Relaxed surfaces of Ca5Nb3O12 (P21/c)

Miller indices refer to the conventional cell with roughly a = 5.5 Å, b = 8.0 Å, c = 11.5 Å, beta = 90.3°. A slab's termination, or an adsorbate's site, needn't be the most stable one. Unless it was free, the lattice is the bulk crystal's, which may come from another functional.

A (010) slab (40 Ca, 24 Nb and 96 O atoms), relaxed in r2SCAN:
160
Lattice="11.0245 0 0 -0.0066 11.5089 0 0 0 31.1674" pbc="T T F"
O 3.235 2.997 7.704
O 8.747 2.997 7.705
O 5.129 5.508 7.679
O 10.641 5.508 7.679
Ca 5.449 3.346 7.962
Ca 10.961 3.346 7.962
Ca 2.919 5.775 7.996
Ca 8.431 5.775 7.996
O 1.456 7.362 8.905
O 6.968 7.362 8.905
O 1.87 10.159 8.983
O 7.383 10.159 8.983
O 1.046 1.897 9.267
O 6.558 1.897 9.267
O 1.683 4.546 9.358
O 7.195 4.546 9.358
Nb 2.737 2.763 9.48
Nb 8.25 2.763 9.48
Nb 0.11 5.906 9.534
Nb 5.623 5.906 9.535
Ca 0.034 11.345 9.505
Ca 5.546 11.344 9.505
O 3.879 6.99 9.808
O 9.391 6.99 9.807
Nb 2.621 8.702 9.782
Nb 8.133 8.702 9.782
O 4.339 4.104 9.991
O 9.852 4.103 9.991
O 3.781 1.317 10.13
O 9.293 1.316 10.13
O 4.262 9.634 10.152
O 9.774 9.634 10.152
Ca 2.869 5.423 11.426
Ca 8.381 5.423 11.426
O 0.62 6.098 11.401
O 6.132 6.098 11.401
Ca 5.399 2.523 11.466
Ca 10.911 2.523 11.466
O 2.02 8.876 11.558
O 7.532 8.876 11.558
O 0.542 0.19 11.709
O 6.054 0.19 11.709
O 2.169 3.075 11.672
O 7.681 3.075 11.672
Ca 5.305 8.324 11.729
Ca 10.818 8.324 11.729
Ca 2.844 11.248 11.672
Ca 8.356 11.248 11.672
O 3.655 7.066 12.955
O 9.167 7.066 12.955
O 4.264 9.816 13.144
O 9.776 9.816 13.144
O 4.365 3.831 13.159
O 9.878 3.831 13.159
O 3.804 1.174 13.262
O 9.317 1.174 13.262
Nb 2.72 2.899 13.505
Nb 8.232 2.899 13.505
Ca -0.004 5.753 13.567
Ca 5.508 5.752 13.568
Nb 5.496 11.505 13.574
Nb 11.008 11.505 13.574
Nb 2.734 8.597 13.694
Nb 8.246 8.597 13.694
O 1.661 10.308 13.922
O 7.173 10.308 13.922
O 1.165 1.678 14.032
O 6.677 1.678 14.032
O 1.095 7.671 14.04
O 6.608 7.671 14.04
O 1.8 4.437 14.189
O 7.313 4.437 14.189
Ca 2.68 0.264 15.436
Ca 8.192 0.264 15.436
O 4.919 11.238 15.419
O 10.431 11.238 15.419
Ca 0.076 3.209 15.483
Ca 5.589 3.209 15.482
O 3.329 8.374 15.513
O 8.841 8.374 15.513
O 3.332 2.619 15.655
O 8.844 2.619 15.655
O 4.922 5.483 15.749
O 10.434 5.483 15.749
Ca 2.677 6.018 15.731
Ca 8.189 6.018 15.731
Ca 0.073 8.963 15.685
Ca 5.585 8.963 15.685
O 1.797 10.192 16.978
O 7.309 10.192 16.978
O 1.099 1.916 17.127
O 6.611 1.916 17.127
O 1.162 7.433 17.136
O 6.674 7.432 17.136
O 1.664 4.554 17.245
O 7.177 4.554 17.245
Nb 2.737 2.842 17.474
Nb 8.249 2.842 17.474
Nb 5.499 5.751 17.593
Nb 11.012 5.751 17.593
Ca -0.007 11.507 17.6
Ca 5.505 11.507 17.6
Nb 2.717 8.653 17.663
Nb 8.229 8.653 17.663
O 3.801 6.928 17.905
O 9.313 6.928 17.905
O 4.267 4.062 18.023
O 9.78 4.062 18.023
O 4.362 9.586 18.008
O 9.874 9.586 18.009
O 3.658 1.312 18.212
O 9.17 1.312 18.212
Ca 5.308 2.57 19.438
Ca 10.821 2.57 19.438
Ca 2.847 5.494 19.496
Ca 8.36 5.494 19.496
O 0.539 5.945 19.458
O 6.051 5.945 19.458
O 2.166 8.83 19.495
O 7.678 8.83 19.495
O 2.023 3.122 19.61
O 7.535 3.122 19.61
Ca 5.396 8.278 19.702
Ca 10.908 8.278 19.702
Ca 2.866 11.177 19.742
Ca 8.378 11.177 19.742
O 0.623 0.344 19.767
O 6.136 0.343 19.766
O 4.265 3.88 21.016
O 9.777 3.88 21.016
O 3.777 7.071 21.038
O 9.289 7.071 21.038
O 4.336 9.858 21.176
O 9.848 9.858 21.176
O 3.882 1.236 21.36
O 9.394 1.236 21.36
Nb 2.624 2.947 21.386
Nb 8.136 2.947 21.386
Nb 0.114 0.151 21.633
Nb 5.626 0.151 21.633
Ca 0.037 5.59 21.662
Ca 5.55 5.59 21.662
Nb 2.734 8.518 21.687
Nb 8.246 8.518 21.687
O 1.679 10.3 21.81
O 7.192 10.3 21.81
O 1.043 7.651 21.901
O 6.555 7.651 21.901
O 1.874 4.405 22.184
O 7.386 4.405 22.185
O 1.459 1.607 22.263
O 6.971 1.607 22.262
Ca 2.923 0.02 23.171
Ca 8.435 0.021 23.171
Ca 5.446 9.101 23.205
Ca 10.958 9.101 23.205
O 3.231 8.752 23.463
O 8.744 8.751 23.463
O 5.126 11.263 23.489
O 10.638 11.263 23.489

A (010) slab (40 Ca, 24 Nb and 96 O atoms), relaxed in r2SCAN:
160
Lattice="11.0245 0 0 -0.0066 11.5089 0 0 0 31.2852" pbc="T T F"
O 3.197 8.192 7.75
O 8.709 8.192 7.75
O 5.223 5.952 7.889
O 10.735 5.952 7.889
Ca 2.923 5.985 8.079
Ca 8.435 5.985 8.079
Ca 5.395 8.305 8.083
Ca 10.907 8.305 8.083
O 1.469 10.003 8.908
O 6.981 10.003 8.908
O 1.079 1.98 9.274
O 6.591 1.98 9.274
O 1.774 4.66 9.499
O 7.286 4.66 9.499
O 1.291 7.327 9.497
O 6.803 7.327 9.497
Nb 2.669 8.734 9.52
Nb 8.181 8.734 9.52
Ca 0.008 0.051 9.568
Ca 5.52 0.051 9.568
Nb 0.055 5.546 9.744
Nb 5.567 5.546 9.744
Nb 2.594 2.737 9.885
Nb 8.106 2.737 9.885
O 4.316 9.649 9.914
O 9.828 9.649 9.914
O 3.996 6.912 10.049
O 9.509 6.912 10.049
O 4.385 4.116 10.182
O 9.897 4.116 10.182
O 3.758 1.312 10.258
O 9.27 1.312 10.258
Ca 2.813 5.562 11.562
Ca 8.325 5.562 11.562
O 0.563 5.985 11.573
O 6.075 5.985 11.573
Ca 5.411 8.264 11.618
Ca 10.924 8.264 11.618
O 2.209 8.923 11.604
O 7.721 8.923 11.604
O 0.581 0.269 11.748
O 6.094 0.269 11.748
Ca 5.37 2.536 11.724
Ca 10.882 2.536 11.724
O 2.16 3.196 11.8
O 7.672 3.196 11.8
Ca 2.842 11.238 11.811
Ca 8.354 11.238 11.811
O 3.701 7.063 13.091
O 9.214 7.063 13.091
O 4.368 9.824 13.16
O 9.88 9.824 13.16
O 3.83 1.22 13.31
O 9.342 1.22 13.31
O 4.378 3.863 13.323
O 9.89 3.863 13.323
Nb 0.019 0.014 13.62
Nb 5.531 0.014 13.62
Nb 2.743 8.634 13.574
Nb 8.255 8.634 13.574
Nb 2.752 2.962 13.749
Nb 8.265 2.962 13.748
Ca 5.505 5.793 13.697
Ca 11.018 5.793 13.697
O 1.714 10.395 13.938
O 7.226 10.395 13.938
O 1.129 7.725 14.038
O 6.641 7.725 14.038
O 1.156 1.728 14.099
O 6.668 1.728 14.099
O 1.785 4.5 14.312
O 7.298 4.5 14.312
O 4.91 11.276 15.438
O 10.422 11.276 15.438
Ca 2.697 0.333 15.511
Ca 8.209 0.333 15.511
Ca 0.066 3.241 15.636
Ca 5.578 3.241 15.636
O 3.309 8.436 15.557
O 8.822 8.436 15.557
Ca 0.063 8.995 15.649
Ca 5.575 8.995 15.649
O 3.313 2.682 15.728
O 8.825 2.682 15.728
O 4.913 5.522 15.848
O 10.425 5.522 15.848
Ca 2.694 6.087 15.774
Ca 8.206 6.087 15.774
O 1.782 10.255 16.973
O 7.294 10.255 16.973
O 1.132 1.97 17.247
O 6.644 1.97 17.247
O 1.153 7.483 17.186
O 6.665 7.483 17.186
O 1.717 4.641 17.347
O 7.23 4.641 17.347
Nb 2.749 8.716 17.537
Nb 8.261 8.716 17.537
Ca 5.509 0.039 17.588
Ca 11.021 0.039 17.588
Nb 2.746 2.88 17.711
Nb 8.259 2.879 17.711
Nb 0.016 5.768 17.665
Nb 5.528 5.769 17.665
O 3.826 6.975 17.975
O 9.338 6.975 17.975
O 4.375 9.617 17.962
O 9.887 9.617 17.962
O 4.371 4.07 18.126
O 9.883 4.07 18.126
O 3.705 1.308 18.194
O 9.217 1.308 18.194
Ca 2.845 5.484 19.474
Ca 8.357 5.484 19.474
O 0.578 6.024 19.537
O 6.09 6.024 19.537
O 2.157 8.95 19.485
O 7.669 8.95 19.485
Ca 5.367 8.29 19.561
Ca 10.879 8.29 19.561
O 0.566 0.23 19.712
O 6.078 0.23 19.712
Ca 5.415 2.509 19.667
Ca 10.927 2.509 19.667
O 2.212 3.169 19.681
O 7.725 3.169 19.681
Ca 2.81 11.317 19.723
Ca 8.322 11.317 19.723
O 3.755 7.066 21.027
O 9.267 7.066 21.027
O 4.381 9.87 21.103
O 9.894 9.87 21.103
O 4 1.158 21.236
O 9.512 1.158 21.236
O 4.319 3.895 21.371
O 9.831 3.895 21.371
Nb 2.591 8.491 21.4
Nb 8.103 8.491 21.4
Nb 0.052 11.301 21.542
Nb 5.564 11.301 21.542
Ca 0.005 5.805 21.717
Ca 5.517 5.805 21.717
O 1.294 1.573 21.789
O 6.807 1.573 21.789
Nb 2.672 2.979 21.765
Nb 8.184 2.979 21.765
O 1.77 10.414 21.787
O 7.282 10.414 21.787
O 1.076 7.735 22.012
O 6.588 7.735 22.012
O 1.472 4.248 22.377
O 6.984 4.248 22.377
Ca 2.926 0.231 23.206
Ca 8.438 0.231 23.206
Ca 5.398 2.55 23.203
Ca 10.911 2.55 23.203
O 5.226 0.197 23.396
O 10.738 0.197 23.396
O 3.2 2.438 23.536
O 8.712 2.438 23.536

A (10-2) slab (40 Ca, 24 Nb and 96 O atoms), relaxed in r2SCAN:
160
Lattice="8.0119 0 0 0 15.9418 0 0 0 30.8699" pbc="T T F"
O 4.505 3.705 7.613
O 7.511 11.686 7.612
O 7.447 3.697 7.679
O 4.57 11.665 7.677
Ca 6.085 5.495 7.837
Ca 5.921 13.464 7.829
Ca 5.953 2.067 8.029
Ca 6.068 10.041 8.028
O 6.182 7.776 8.446
O 5.837 15.742 8.448
O 0.066 5.885 9.024
O 3.936 13.854 9.023
O 3.583 5.759 9.176
O 0.45 13.728 9.181
O 1.973 3.405 9.334
O 2.034 11.366 9.333
Nb 3.95 3.934 9.378
Ca 3.953 7.904 9.427
Nb 0.055 11.912 9.378
Ca 0.054 15.869 9.427
Nb 0.116 3.851 9.455
Nb 3.885 11.821 9.454
Nb 7.865 7.749 9.569
Nb 4.151 15.718 9.569
O 4.399 1.907 9.796
O 7.62 9.88 9.796
O 2.289 0.04 9.929
O 7.518 2.062 9.898
O 5.873 4.317 9.853
O 1.717 8.009 9.926
O 4.508 10.036 9.898
O 6.152 12.301 9.85
Ca 2.171 5.951 11.178
Ca 1.836 13.922 11.183
Ca 2.219 1.981 11.268
O 0.307 4.513 11.29
Ca 1.782 9.952 11.268
O 3.698 12.481 11.289
O 3.522 4.089 11.484
O 7.331 7.636 11.454
O 0.486 12.059 11.485
O 4.687 15.605 11.455
Ca 5.882 1.836 11.603
O 4.291 7.327 11.561
Ca 6.137 9.805 11.604
O 7.729 15.295 11.562
Ca 6.018 5.63 11.746
Ca 5.999 13.602 11.749
O 0.669 1.629 13.004
O 3.73 1.777 13.039
O 5.86 3.637 13.011
O 3.335 9.6 13.005
O 0.275 9.748 13.041
O 6.158 11.607 13.009
O 1.811 7.229 13.116
O 2.194 15.201 13.119
Ca 0.064 3.846 13.43
Nb 4.046 7.862 13.403
Ca 3.942 11.816 13.43
Nb 7.971 15.833 13.403
Nb 3.966 3.805 13.459
Nb 0 7.759 13.467
Nb 0.039 11.775 13.46
Nb 4.005 15.732 13.467
O 6.154 0.446 13.653
O 5.863 8.417 13.654
O 4.255 5.863 13.833
O 7.329 6.022 13.838
O 7.762 13.834 13.834
O 4.688 13.993 13.838
O 2.181 4.019 14.17
O 1.825 11.991 14.17
Ca 1.959 1.879 15.169
Ca 2.046 9.849 15.168
O 0.507 0.075 15.336
O 3.672 0.266 15.265
Ca 2.182 6.016 15.328
O 3.498 8.047 15.337
O 0.336 8.234 15.265
Ca 1.824 13.986 15.328
O 4.513 3.397 15.534
Ca 5.83 5.428 15.542
O 7.504 11.367 15.533
Ca 6.188 13.398 15.542
O 7.678 3.206 15.605
O 4.342 11.18 15.605
Ca 5.965 1.593 15.701
Ca 6.052 9.564 15.701
O 5.831 7.423 16.7
O 6.187 15.394 16.7
O 0.682 5.421 17.032
O 3.756 5.58 17.035
O 3.323 13.392 17.032
O 0.249 13.551 17.037
O 2.148 3.026 17.217
O 1.857 10.997 17.216
Nb 8.011 3.682 17.403
Nb 4.045 7.639 17.41
Ca 7.948 7.598 17.44
Nb 4.006 11.654 17.403
Ca 4.07 15.568 17.44
Nb 7.972 15.609 17.411
Nb 3.965 3.581 17.466
Nb 0.04 11.551 17.467
O 7.736 1.695 17.831
O 6.2 4.213 17.751
O 4.281 9.666 17.829
O 5.817 12.185 17.754
O 4.675 1.843 17.866
O 2.152 7.806 17.861
O 7.341 9.814 17.865
O 1.854 15.777 17.859
Ca 1.993 5.811 19.121
Ca 2.012 13.784 19.124
Ca 1.876 1.636 19.267
O 3.723 4.119 19.308
Ca 2.131 9.609 19.266
O 0.285 12.087 19.309
O 0.681 3.809 19.415
O 4.492 7.355 19.385
O 3.325 11.778 19.416
O 7.528 15.325 19.386
Ca 6.225 1.491 19.602
O 7.704 6.933 19.581
Ca 5.788 9.462 19.602
O 4.313 14.901 19.58
Ca 5.842 5.492 19.687
Ca 6.177 13.463 19.692
O 6.295 3.432 20.941
O 5.723 11.405 20.944
O 3.512 1.41 20.972
O 2.146 7.113 21.02
O 0.502 9.377 20.972
O 1.867 15.097 21.017
O 0.393 1.565 21.074
O 3.614 9.534 21.074
Nb 0.145 3.695 21.3
Nb 3.859 11.664 21.301
Ca 4.06 3.545 21.443
Nb 7.891 7.592 21.416
Ca 7.959 11.509 21.443
Nb 4.122 15.562 21.415
O 5.979 0.067 21.536
Nb 4.061 7.502 21.492
O 6.04 8.048 21.537
Nb 7.956 15.479 21.492
O 4.456 5.686 21.689
O 7.589 13.655 21.694
O 7.942 5.56 21.847
O 4.072 13.528 21.846
O 1.831 3.671 22.422
O 2.176 11.638 22.424
Ca 1.947 1.405 22.841
Ca 2.062 9.372 22.842
Ca 1.915 5.95 23.041
Ca 2.08 13.919 23.033
O 0.564 7.748 23.193
O 3.441 15.717 23.191
O 3.505 7.727 23.258
O 0.499 15.708 23.257

A (100) slab (20 Ca, 12 Nb and 48 O atoms, net moment 4 μB), relaxed in r2SCAN:
80
Lattice="8.0119 0 0 0 11.509 0 0 0 27.1945" pbc="T T F"
O 5.8 0.519 7.475
Ca 0.03 11.393 8.048
Nb 4.167 11.227 8.097
O 2.296 11.45 8.291
Ca 5.945 2.496 8.549
Ca 6.053 8.176 8.554
O 4.398 3.946 9.27
O 7.549 9.686 9.257
O 7.455 3.949 9.442
O 4.606 9.807 9.403
O 4.335 1.187 9.802
O 7.521 1.212 9.835
O 7.677 7.057 9.835
O 4.648 7.085 9.939
O 1.914 2.579 10.43
O 2.134 8.359 10.434
Ca 2.226 0.22 10.706
Ca 6.167 5.445 10.67
Ca 1.67 5.994 10.711
Nb 0.08 2.793 10.81
Nb 3.965 3.012 10.778
Nb 3.94 8.536 10.896
Nb 7.99 8.69 10.899
Ca 5.933 11.253 10.874
O 5.793 3.045 11.422
O 6.167 8.922 11.48
O 3.287 4.495 11.758
O 0.662 10.289 11.76
O 0.311 4.623 11.931
O 3.667 10.386 11.974
O 0.494 7.446 12.432
O 3.457 1.611 12.514
O 0.164 2.034 12.578
O 3.78 7.776 12.601
O 6.181 6.054 12.926
O 5.821 0.23 13.092
Ca 2.021 3.231 13.513
Ca 1.953 8.986 13.491
Ca 0.02 0.037 13.628
Nb 3.949 0.065 13.584
Ca 4.026 5.736 13.567
Nb 7.955 5.708 13.611
Ca 6.027 2.542 13.682
Ca 5.959 8.296 13.703
O 1.816 5.543 14.103
O 2.175 11.228 14.269
O 4.17 3.739 14.617
O 7.786 9.506 14.594
O 7.463 4.162 14.68
O 4.5 9.836 14.762
O 7.673 6.896 15.22
O 4.317 1.15 15.264
O 7.293 1.278 15.437
O 4.668 6.994 15.435
O 2.161 8.36 15.715
O 1.787 2.728 15.773
Ca 1.927 6.03 16.32
Nb 3.985 8.592 16.296
Nb 7.946 8.747 16.298
Nb 7.971 2.761 16.416
Nb 4.086 2.98 16.384
Ca 2.161 0.328 16.525
Ca 6.232 5.553 16.489
Ca 5.676 11.288 16.483
O 5.92 3.194 16.765
O 6.14 8.923 16.761
O 0.642 10.197 17.256
O 0.329 4.587 17.392
O 3.515 4.562 17.36
O 3.671 10.225 17.359
O 3.449 1.824 17.753
O 0.6 7.475 17.791
O 0.392 1.827 17.925
O 3.543 7.596 17.938
Ca 1.939 3.277 18.646
Ca 2.047 9.106 18.641
O 6.302 5.833 18.903
Ca 4.036 5.889 19.146
Nb 0.161 6.055 19.097
O 1.794 5.255 19.72

A (001) slab (20 Ca, 12 Nb and 48 O atoms), relaxed in r2SCAN with the first 32 atoms held:
80
Lattice="8.0119 0 0 0 11.0245 0 0 0 26.3985" pbc="T T F"
Ca 1.843 2.815 11.687
O 6.175 4.941 11.677
Ca 1.843 8.327 11.687
O 6.175 10.453 11.677
Nb 0 0.003 11.962
Ca 4.006 0.003 11.962
Nb 0 5.516 11.962
Ca 4.006 5.516 11.962
O 1.837 0.578 12.246
Ca 6.169 2.704 12.236
O 1.837 6.09 12.246
Ca 6.169 8.216 12.236
O 0.282 3.802 13.134
O 0.282 9.315 13.134
O 3.367 3.698 13.264
O 3.367 9.211 13.264
O 7.513 1.183 13.656
O 7.513 6.695 13.656
O 4.369 1.12 13.909
O 4.369 6.632 13.909
Ca 2.065 5.415 14.514
Ca 2.065 10.928 14.514
O 5.888 3.346 14.593
O 5.888 8.858 14.593
Nb 4.055 2.783 14.8
Nb 4.055 8.295 14.8
Nb 0.049 2.733 14.878
Nb 0.049 8.245 14.878
O 1.882 2.17 15.085
O 1.882 7.682 15.085
Ca 6.071 0.1 15.164
Ca 6.071 5.612 15.164
O 0.625 3.926 7.709
O 0.625 9.439 7.709
O 4.35 1.459 8.044
O 4.35 6.971 8.044
O 7.86 1.164 8.255
O 7.86 6.676 8.255
Ca 1.895 0.116 8.578
Ca 1.895 5.628 8.578
Nb 0.022 2.838 8.984
Nb 0.022 8.35 8.984
Ca 5.986 0.07 9.084
Ca 5.986 5.583 9.084
O 6.139 3.288 9.151
O 6.139 8.8 9.151
Nb 4.06 2.721 9.319
Nb 4.061 8.233 9.319
O 2.12 2.313 9.455
O 2.12 7.825 9.455
O 3.764 4.617 9.556
O 3.764 10.129 9.556
O 0.564 4.421 10.443
O 0.564 9.934 10.443
O 7.738 1.653 10.962
O 4.416 1.993 10.988
O 7.738 7.165 10.962
O 4.416 7.505 10.988
O 0.366 4.368 15.854
O 3.585 4.453 15.949
O 0.366 9.88 15.854
O 3.585 9.965 15.949
O 7.396 1.791 16.409
O 7.396 7.303 16.409
O 4.206 1.78 16.529
O 4.206 7.292 16.529
Ca 2.193 2.71 17.428
Ca 2.193 8.222 17.428
O 5.854 5.033 17.463
O 5.854 10.545 17.463
Nb 3.87 5.332 17.736
Nb 3.87 10.844 17.736
Ca 7.998 0.041 17.807
Ca 7.998 5.553 17.807
Ca 5.745 2.774 17.88
Ca 5.745 8.286 17.88
O 2.153 0.583 18.046
O 2.153 6.095 18.046
O 3.783 3.756 18.701
O 3.783 9.269 18.701
